Relaxed structures: P63/mmc Zr(0001) on Fm-3m LuS(100)

5 cells of Zr(0001) on 3 of LuS(100), with [1-100] along [001]; the film is strained by −1.0% and −4.8% in the plane and +1.9% along its normal. The learned potential PET-MAD placed the film on the substrate, for up to three pairs of terminations. DFT then relaxed up to 6 Å on each side of the interface, with the rest of the substrate held and the rest of the film rigid, and the same atoms of each slab alone.

The interface (Lu15S15Zr25), relaxed in r2SCAN+rVV10:
55
Lattice="3.7756 3.7756 0 -7.5511 3.7756 0 0 0 38.4" pbc="T T F"
S -1.885 1.886 7.099
S -5.661 5.662 7.099
S -1.885 5.662 7.099
Lu -3.773 3.772 7.42
Lu 0.002 3.773 7.42
Lu -3.773 7.548 7.42
Lu -1.887 1.887 9.922
Lu 1.888 1.888 9.922
Lu -1.887 5.663 9.922
S 0 0.001 9.983
S -3.776 3.776 9.983
S 0 3.776 9.983
Lu 0 0 12.618
S -1.888 1.888 12.618
S 1.888 1.888 12.618
Lu -3.776 3.776 12.618
Lu 0 3.776 12.618
S -1.888 5.663 12.618
S 0.002 0.004 15.348
Lu -1.897 1.894 15.29
Lu 1.864 1.918 15.321
S -0.01 3.782 15.257
Lu -1.876 5.652 15.334
S -3.79 3.79 15.368
S -1.915 1.904 17.854
S 1.872 1.935 17.944
Lu -0.017 3.783 17.884
S -1.869 5.668 17.968
Lu 0.001 0.03 18.152
Lu -3.793 3.817 18.261
Zr -1.804 1.917 20.467
Zr 1.271 2.485 20.586
Zr -1.248 4.968 20.643
Zr -4.145 4.044 21.346
Zr -3.433 7.127 21.257
Zr 0.557 4.269 23.242
Zr -0.328 1.291 23.462
Zr -2.374 3.348 23.477
Zr -4.924 5.733 23.587
Zr -1.79 6.32 23.591
Zr -1.949 1.81 26.18
Zr 1.072 2.566 26.18
Zr -4.214 4.076 26.18
Zr -1.193 4.831 26.18
Zr -3.459 7.096 26.18
Zr -0.239 1.26 28.826
Zr -5.525 2.77 28.826
Zr -2.504 3.525 28.826
Zr 0.516 4.28 28.826
Zr -4.769 5.79 28.826
Zr -1.925 1.864 31.285
Zr 1.096 2.619 31.285
Zr -4.19 4.13 31.285
Zr -1.17 4.885 31.285
Zr -3.435 7.15 31.285

The strained slab of P63/mmc Zr(0001) alone (Zr25), relaxed in r2SCAN+rVV10:
25
Lattice="3.7756 3.7756 0 -7.5511 3.7756 0 0 0 24" pbc="T T F"
Zr -2.004 1.745 6.825
Zr 1.013 2.498 6.818
Zr -4.271 4.009 6.82
Zr -1.252 4.765 6.82
Zr -3.515 7.031 6.823
Zr -0.349 1.114 9.309
Zr -2.616 3.38 9.308
Zr 0.404 4.133 9.305
Zr -4.882 5.645 9.305
Zr -1.86 6.4 9.308
Zr -1.999 1.766 12.004
Zr 1.022 2.521 12.004
Zr -4.264 4.031 12.004
Zr -1.243 4.787 12.004
Zr -3.509 7.052 12.004
Zr -0.289 1.215 14.649
Zr -2.554 3.481 14.649
Zr 0.466 4.236 14.649
Zr -4.819 5.746 14.649
Zr -1.799 6.501 14.649
Zr -1.975 1.82 17.109
Zr 1.046 2.575 17.109
Zr -4.24 4.085 17.109
Zr -1.22 4.84 17.109
Zr -3.485 7.105 17.109
